Relaxed structures: Fm-3m TiN(100) on C2/c Bi2Se3O10(11-1)

9 cells of TiN(100) on 1 of Bi2Se3O10(11-1), with [011] along [1-10]; the film is strained by +2.2% and −3.2% in the plane and +0.3% along its normal. The learned potential PET-MAD placed the film on the substrate, for up to three pairs of terminations. DFT then relaxed up to 6 Å on each side of the interface, with the rest of the substrate held and the rest of the film rigid, and the same atoms of each slab alone.

The slab of C2/c Bi2Se3O10(11-1) alone (16 Bi, 80 O and 24 Se atoms), relaxed in r2SCAN+rVV10:
120
Lattice="8.7064 0 0 -2.7447 9.1611 0 0 0 35.84" pbc="T T F"
O -0.617 7.768 6.538
O 3.881 4.089 7.075
Se -0.153 7.094 7.919
O 8.322 0.458 8.229
Se 2.84 3.784 8.32
O 2.741 2.093 8.438
Bi 6.091 4.336 8.372
O -0.5 3.213 8.674
O -1.616 6.415 8.672
O 6.015 1.93 8.757
Se 7.67 1.677 9.068
O 2.639 7.894 9.162
O -0.188 8.398 9.175
O 4.119 4.078 9.574
Bi 3.929 0.832 9.811
O 6.346 4.632 10.548
Bi -2.186 8.181 10.501
O 7.892 1.358 10.67
Se 2.817 7.259 10.662
O 2.124 5.792 10.956
O 4.417 6.98 11.006
O 2.116 0.539 11.316
Se -0.801 5 11.272
O 2.364 3.084 11.449
O -0.969 6.651 11.637
O 2.159 8.422 11.658
Bi 4.127 4.426 11.809
O 5.008 2.275 11.936
Se 1.57 1.883 12.342
O -1.144 4.235 12.737
O 6.046 8.645 12.818
Se 6.09 1.918 13.214
O 2.592 1.496 13.64
Bi 0.728 8.562 13.733
O 5.66 6.185 13.79
O 2.883 4.436 13.885
O 5.301 0.667 14.059
O 0.532 5.816 14.25
Se 5.635 7.838 14.239
O 5.596 3.21 14.31
O 2.742 7.121 14.492
O -0.129 2.677 14.68
Se 2.101 5.618 14.743
Bi 7.114 4.806 14.866
O -1.487 7.909 15.015
O 0.831 8.992 15.961
Bi 3.682 2.933 16.11
Se -0.012 2.122 16.233
O 2.219 5.062 16.296
O 8.053 0.618 16.484
O 1.557 1.923 16.726
O 5.199 4.529 16.666
Se 2.416 9.062 16.737
O 5.494 7.072 16.916
O -0.794 3.303 17.091
O 5.135 1.555 17.186
Bi -1.384 8.338 17.243
O -0.503 6.244 17.335
Se 4.705 5.822 17.762
O 1.954 8.22 18.143
O 3.295 3.468 18.259
Se 0.543 5.866 18.639
O 5.752 5.444 19.066
O 2.858 0.972 19.215
Bi 6.632 3.35 19.158
O 6.043 8.385 19.311
O -0.246 4.616 19.485
O 6.436 0.604 19.675
Se 2.832 2.626 19.665
O 0.049 7.159 19.736
O -0.06 1.909 19.918
O 3.03 6.626 20.105
Se 8.005 0.406 20.169
Bi 1.567 8.755 20.292
O 4.417 2.696 20.441
O 6.735 3.78 21.386
Bi -1.865 6.882 21.535
Se 3.147 6.07 21.658
O 5.378 9.011 21.721
O 2.506 4.567 21.909
O -0.348 8.478 22.091
Se -0.386 3.85 22.162
O 4.716 5.872 22.151
O 2.692 1.86 22.342
O 2.365 7.252 22.516
O -0.412 5.503 22.612
Bi 4.52 3.126 22.669
O 5.401 1.031 22.761
Se 1.903 0.61 23.188
O -0.813 2.994 23.552
O 6.489 7.37 23.694
Se 6.372 0.581 24.086
O 2.942 0.252 24.5
O 5.943 4.839 24.518
Bi 1.049 7.231 24.587
O 3.172 3.281 24.723
Se 5.874 6.461 24.999
O 2.754 8.593 24.982
O 5.934 1.911 25.144
O 0.853 4.644 25.212
O 3.033 5.931 25.376
O 0.399 1.64 25.558
Bi 7.508 3.509 25.728
Se 2.431 4.426 25.668
O -1.315 6.42 25.899
Bi 4.005 1.709 26.641
O 0.853 7.521 26.791
O 5.837 8.58 27.034
Se 0.405 0.995 27.091
O 2.561 3.833 27.185
O 5.467 3.412 27.279
O 1.965 0.844 27.662
O -0.57 1.956 27.958
Bi -1.251 7.09 27.981
O 4.909 0.342 28.074
Se 2.053 7.785 28.109
O 5.309 5.966 28.171
O -1.19 4.772 28.265
Se 5.863 4.44 28.627
O 0.981 7.429 29.305

The strained slab of Fm-3m TiN(100) alone (54 N and 54 Ti atoms), relaxed in r2SCAN+rVV10:
108
Lattice="8.7064 0 0 -2.7447 9.1611 0 0 0 24" pbc="T T F"
N 0.395 2.416 6.668
N 3.297 2.416 6.668
N 6.199 2.416 6.668
N 0.448 5.47 6.668
N 3.349 5.47 6.668
N 6.252 5.47 6.668
N -2.402 8.524 6.668
N 0.5 8.524 6.669
N 3.402 8.524 6.668
Ti 1.82 0.889 6.845
Ti 4.722 0.889 6.845
Ti 7.624 0.89 6.845
Ti -1.03 3.943 6.845
Ti 1.872 3.943 6.845
Ti 4.774 3.943 6.845
Ti -0.978 6.997 6.845
Ti 1.925 6.997 6.845
Ti 4.827 6.997 6.845
N 1.82 0.89 8.822
N 4.722 0.89 8.822
N 7.624 0.89 8.822
N -1.03 3.944 8.822
N 1.872 3.943 8.822
N 4.774 3.943 8.822
N -0.977 6.997 8.822
N 1.925 6.997 8.822
N 4.827 6.997 8.822
Ti 0.395 2.417 8.869
Ti 3.297 2.417 8.869
Ti 6.199 2.417 8.869
Ti 0.448 5.471 8.869
Ti 3.35 5.47 8.869
Ti 6.251 5.47 8.869
Ti -2.402 8.524 8.869
Ti 0.5 8.524 8.869
Ti 3.402 8.524 8.869
Ti 1.82 0.89 10.918
Ti 4.722 0.89 10.918
Ti 7.624 0.89 10.918
Ti -1.03 3.943 10.918
Ti 1.873 3.943 10.918
Ti 4.775 3.944 10.918
Ti -0.977 6.997 10.918
Ti 1.925 6.997 10.918
Ti 4.827 6.998 10.918
N 0.395 2.417 10.977
N 3.297 2.417 10.977
N 6.199 2.417 10.977
N 0.448 5.47 10.976
N 3.35 5.47 10.976
N 6.252 5.47 10.977
N -2.402 8.524 10.976
N 0.5 8.524 10.976
N 3.402 8.524 10.976
N 1.821 0.89 13.046
N 4.723 0.89 13.046
N 7.625 0.89 13.046
N -1.029 3.943 13.046
N 1.873 3.943 13.046
N 4.776 3.943 13.046
N -0.976 6.997 13.046
N 1.926 6.997 13.046
N 4.828 6.997 13.046
Ti 0.394 2.417 13.075
Ti 3.296 2.417 13.075
Ti 6.199 2.417 13.075
Ti 0.447 5.471 13.075
Ti 3.349 5.471 13.075
Ti 6.251 5.471 13.075
Ti -2.403 8.525 13.075
Ti 0.499 8.525 13.075
Ti 3.401 8.525 13.075
Ti 1.819 0.889 15.159
Ti 4.721 0.889 15.159
Ti 7.624 0.889 15.159
N 0.396 2.416 15.178
N 3.299 2.416 15.178
N 6.201 2.416 15.178
Ti -1.03 3.943 15.159
Ti 1.872 3.943 15.159
Ti 4.774 3.943 15.159
N 0.449 5.47 15.178
N 3.351 5.47 15.178
N 6.253 5.47 15.178
Ti -0.978 6.997 15.159
Ti 1.924 6.997 15.159
Ti 4.826 6.997 15.159
N -2.401 8.524 15.178
N 0.501 8.524 15.178
N 3.404 8.524 15.178
Ti 0.396 2.416 17.163
Ti 3.298 2.416 17.163
Ti 6.2 2.416 17.163
Ti 0.449 5.469 17.163
Ti 3.351 5.469 17.163
Ti 6.253 5.469 17.163
Ti -2.401 8.523 17.163
Ti 0.501 8.523 17.163
Ti 3.403 8.523 17.163
N 1.822 0.891 17.349
N 4.724 0.891 17.349
N 7.627 0.891 17.349
N -1.027 3.945 17.349
N 1.875 3.945 17.349
N 4.777 3.945 17.349
N -0.975 6.998 17.349
N 1.927 6.998 17.349
N 4.83 6.998 17.349

The interface (16 Bi, 54 N, 80 O, 24 Se and 54 Ti atoms), relaxed in r2SCAN+rVV10:
228
Lattice="8.7064 0 0 -2.7447 9.1611 0 0 0 50.4" pbc="T T F"
O 3.05 7.754 7.682
O 6.188 5.497 9.087
Se 2.712 7.432 9.22
Bi 6.235 7.984 9.357
O 1.624 0.677 9.516
O 2.115 5.893 9.499
Se -0.964 5.24 9.736
O 2.306 3.165 9.792
O 1.741 8.564 9.919
O 4.14 7.364 10.123
Bi 3.899 4.51 10.317
O -0.782 6.895 10.264
O 4.968 2.502 10.467
Se 1.447 1.942 10.635
O -1.273 4.345 11.142
O 6.042 8.704 11.37
Se 6.041 1.995 11.654
O 2.529 1.469 11.893
Bi 0.717 8.632 12.055
O 2.949 4.462 12.341
O 5.639 6.188 12.271
O 5.258 0.701 12.443
O 0.574 5.755 12.644
Se 5.594 7.814 12.774
O 5.679 3.176 12.9
O 2.769 7.121 12.976
O -0.115 2.681 13.134
Se 2.11 5.646 13.204
Bi 7.134 4.812 13.339
O -1.515 7.892 13.482
O 0.831 8.992 14.404
Bi 3.682 2.933 14.553
Se -0.012 2.122 14.676
O 2.219 5.062 14.739
O 8.053 0.618 14.927
O 5.199 4.529 15.108
O 1.557 1.923 15.169
Se 2.416 9.062 15.18
O 5.494 7.072 15.359
O -0.794 3.303 15.534
O 5.135 1.555 15.629
Bi -1.384 8.338 15.686
O -0.503 6.244 15.779
Se 4.705 5.822 16.205
O 1.954 8.22 16.586
O 3.295 3.468 16.702
Se 0.543 5.866 17.082
O 5.752 5.444 17.509
Bi 6.632 3.35 17.601
O 2.858 0.972 17.658
O 6.043 8.385 17.754
O -0.246 4.616 17.928
O 6.436 0.604 18.118
Se 2.832 2.626 18.108
O 0.049 7.159 18.179
O -0.06 1.909 18.361
O 3.03 6.626 18.548
Se 8.005 0.406 18.612
Bi 1.567 8.755 18.735
O 4.417 2.696 18.884
O 6.735 3.78 19.829
Bi -1.865 6.882 19.978
Se 3.147 6.07 20.101
O 5.378 9.011 20.165
O 2.506 4.567 20.352
O -0.348 8.478 20.534
Se -0.386 3.85 20.605
O 4.716 5.872 20.595
O 2.692 1.86 20.785
O 2.365 7.252 20.959
Bi 4.52 3.126 21.112
O -0.412 5.503 21.055
O 5.401 1.031 21.204
Se 1.903 0.61 21.631
O -0.849 3.007 22.011
O 6.454 7.417 22.127
Se 6.447 0.654 22.508
O 2.949 0.232 22.934
Bi 1.085 7.299 23.027
O 6.017 4.921 23.084
O 3.24 3.173 23.179
O 2.913 8.565 23.353
O 0.889 4.553 23.544
Se 5.991 6.575 23.533
O 5.953 1.947 23.605
O 3.099 5.858 23.786
O 0.227 1.414 23.974
Se 2.458 4.354 24.037
Bi 7.471 3.543 24.16
O -1.13 6.645 24.309
O 1.235 7.586 25.256
Bi 4.016 1.713 25.398
Se 0.409 0.821 25.497
O 2.544 3.807 25.586
O 5.828 8.45 25.599
Se 2.88 7.772 25.91
O 1.981 0.698 26.01
O 5.576 3.352 26.082
O 5.464 0.296 26.284
O -0.374 1.925 26.455
O -0.448 4.759 26.538
O 5.753 6.018 26.625
Bi -0.881 7.012 26.592
Se 4.896 4.668 27.156
O 2.653 6.761 27.24
O 3.865 2.052 27.669
Se 0.513 4.283 27.894
O 4.426 8.752 27.887
Bi 6.532 2.068 28.127
O 0.913 8.612 28.297
O 5.674 4.191 28.577
O -1.655 8.354 28.635
O 0.377 5.83 28.679
Se 3.475 0.93 28.944
O -0.475 3.389 28.943
Se 5.498 8.542 29.072
Bi 2.475 6.217 29.415
O 5.029 1.178 29.806
O 8.077 0.847 29.89
O 5.046 7.186 29.925
Ti 5.116 1.149 31.842
Ti 8.017 1.092 31.937
N 0.802 2.636 31.915
N 6.593 2.649 31.876
N 3.676 2.653 31.922
N 0.848 5.683 31.87
N 3.73 5.687 31.93
N 6.653 5.678 31.913
N -1.996 8.721 31.941
N 0.874 8.754 31.905
Ti 2.203 1.097 32.038
Ti -0.641 4.146 31.978
Ti 2.263 4.128 32.028
Ti 5.181 4.169 32.009
Ti -0.599 7.194 32.023
Ti 5.225 7.191 31.973
Ti 2.298 7.327 32.035
N 3.773 8.748 31.981
N 2.206 1.106 34.017
N 5.113 1.117 33.998
N 8.019 1.109 34.008
Ti 6.586 2.603 34.046
N -0.64 4.156 33.987
N 2.265 4.161 34.015
N 5.167 4.162 33.999
Ti 0.855 5.688 34.043
Ti 3.732 5.709 34.049
N -0.583 7.217 34.005
N 2.315 7.225 34.046
N 5.214 7.215 34.027
Ti 0.778 2.633 34.059
Ti 3.699 2.633 34.058
Ti 6.64 5.683 34.058
Ti -2.033 8.735 34.058
Ti 0.912 8.768 34.064
Ti 3.788 8.762 34.067
Ti 2.212 1.105 36.115
Ti 5.111 1.115 36.139
Ti 8.015 1.112 36.12
Ti -0.64 4.168 36.115
Ti 2.261 4.163 36.119
Ti 5.172 4.162 36.117
Ti -0.587 7.209 36.119
Ti 2.311 7.218 36.128
Ti 5.225 7.213 36.129
N 0.785 2.635 36.171
N 3.69 2.638 36.172
N 6.591 2.636 36.167
N 0.838 5.688 36.168
N 3.741 5.689 36.173
N 6.643 5.686 36.173
N -2.011 8.742 36.175
N 0.891 8.745 36.176
N 3.794 8.746 36.178
N 2.212 1.109 38.245
N 5.115 1.109 38.245
N 8.017 1.109 38.245
N -0.637 4.162 38.245
N 2.265 4.162 38.245
N 5.167 4.162 38.245
N -0.585 7.216 38.245
N 2.317 7.216 38.245
N 5.22 7.216 38.245
Ti 0.786 2.636 38.273
Ti 3.688 2.636 38.273
Ti 6.59 2.636 38.273
Ti 0.838 5.69 38.273
Ti 3.74 5.69 38.273
Ti 6.643 5.69 38.273
Ti -2.011 8.744 38.273
Ti 0.891 8.744 38.273
Ti 3.793 8.744 38.273
Ti 2.211 1.108 40.357
Ti 5.113 1.108 40.357
Ti 8.015 1.108 40.357
N 0.788 2.635 40.377
N 3.69 2.635 40.377
N 6.592 2.635 40.377
Ti -0.639 4.162 40.357
Ti 2.263 4.162 40.357
Ti 5.165 4.162 40.357
N 0.84 5.689 40.377
N 3.743 5.689 40.377
N 6.645 5.689 40.377
Ti -0.586 7.216 40.357
Ti 2.316 7.216 40.357
Ti 5.218 7.216 40.357
N -2.009 8.743 40.377
N 0.893 8.743 40.377
N 3.795 8.743 40.377
Ti 0.788 2.635 42.362
Ti 3.69 2.635 42.362
Ti 6.592 2.635 42.362
Ti 0.84 5.688 42.362
Ti 3.742 5.688 42.362
Ti 6.644 5.688 42.362
Ti -2.01 8.742 42.362
Ti 0.893 8.742 42.362
Ti 3.795 8.742 42.362
N 2.214 1.11 42.548
N 5.116 1.11 42.548
N 8.018 1.11 42.548
N -0.636 4.164 42.548
N 2.266 4.164 42.548
N 5.168 4.164 42.548
N -0.583 7.217 42.548
N 2.319 7.217 42.548
N 5.221 7.217 42.548

The slab of C2/c Bi2Se3O10(11-1) alone (16 Bi, 80 O and 24 Se atoms), relaxed in r2SCAN+rVV10:
120
Lattice="8.7064 0 0 -2.7447 9.1611 0 0 0 38.4" pbc="T T F"
O 3.05 7.754 7.614
O 6.188 5.497 9.019
Se 2.712 7.432 9.152
Bi 6.235 7.984 9.289
O 1.624 0.677 9.448
O 2.115 5.893 9.431
O 2.306 3.165 9.724
Se -0.964 5.24 9.668
O 1.741 8.564 9.851
O 4.14 7.364 10.055
Bi 3.899 4.51 10.249
O -0.782 6.895 10.196
O 4.968 2.502 10.399
Se 1.447 1.942 10.566
O -1.273 4.345 11.074
O 6.042 8.704 11.302
Se 6.041 1.995 11.586
O 2.529 1.469 11.825
Bi 0.717 8.632 11.987
O 5.639 6.188 12.203
O 2.949 4.462 12.273
O 5.258 0.701 12.375
O 0.574 5.755 12.576
Se 5.594 7.814 12.706
O 5.679 3.176 12.832
O 2.769 7.121 12.908
O -0.115 2.681 13.066
Se 2.11 5.646 13.136
Bi 7.134 4.812 13.271
O -1.515 7.892 13.414
O 0.831 8.992 14.336
Bi 3.682 2.933 14.485
Se -0.012 2.122 14.608
O 2.219 5.062 14.671
O 8.053 0.618 14.858
O 5.199 4.529 15.04
O 1.557 1.923 15.101
Se 2.416 9.062 15.111
O 5.494 7.072 15.291
O -0.794 3.303 15.466
O 5.135 1.555 15.561
Bi -1.384 8.338 15.618
O -0.503 6.244 15.71
Se 4.705 5.822 16.137
O 1.954 8.22 16.517
O 3.295 3.468 16.634
Se 0.543 5.866 17.014
O 5.752 5.444 17.441
Bi 6.632 3.35 17.533
O 2.858 0.972 17.59
O 6.043 8.385 17.686
O -0.246 4.616 17.86
Se 2.832 2.626 18.04
O 6.436 0.604 18.05
O 0.049 7.159 18.111
O -0.06 1.909 18.293
Se 8.005 0.406 18.544
O 3.03 6.626 18.48
Bi 1.567 8.755 18.666
O 4.417 2.696 18.816
O 6.735 3.78 19.761
Bi -1.865 6.882 19.91
Se 3.147 6.07 20.033
O 5.378 9.011 20.096
O 2.506 4.567 20.284
Se -0.386 3.85 20.537
O 4.716 5.872 20.526
O -0.348 8.478 20.466
O 2.692 1.86 20.717
O 2.365 7.252 20.891
Bi 4.52 3.126 21.044
O -0.412 5.503 20.987
O 5.401 1.031 21.136
Se 1.903 0.61 21.563
O -0.849 3.007 21.943
O 6.454 7.417 22.059
Se 6.447 0.654 22.439
O 2.949 0.232 22.866
O 6.017 4.921 23.015
Bi 1.085 7.299 22.959
O 3.24 3.173 23.111
O 2.913 8.565 23.285
O 5.953 1.947 23.536
O 0.889 4.553 23.476
Se 5.991 6.575 23.465
O 3.099 5.858 23.718
O 0.227 1.414 23.906
Se 2.458 4.354 23.969
Bi 7.471 3.543 24.092
O -1.13 6.645 24.241
Bi 4.029 1.637 25.28
O 1.276 7.688 25.262
Se 0.319 0.823 25.435
O 2.571 3.786 25.507
O 5.634 8.501 25.64
O 5.458 3.246 25.751
Se 2.904 7.843 25.873
O 1.849 0.739 25.989
O 5.857 5.71 26.049
O -0.58 2.006 26.248
O 5.599 0.324 26.342
O -0.132 4.879 26.481
Bi -1.103 6.944 26.594
Se 5.08 4.481 26.94
O 2.771 7.084 27.417
O 3.707 2.093 27.478
Se 0.876 4.587 27.837
O 6.19 4.04 28.113
O 0.336 8.696 28.247
Bi 7.21 1.979 28.252
O 6.082 7.009 28.405
O 0.257 0.524 28.553
O 0.106 3.332 28.73
O 0.438 5.988 28.702
Se 3.219 1.175 28.813
Bi 2.002 7.7 29.317
Se 5.879 8.286 29.437
O 4.727 0.836 29.562
O 4.248 8.441 29.749
O -1.918 8.216 30.753
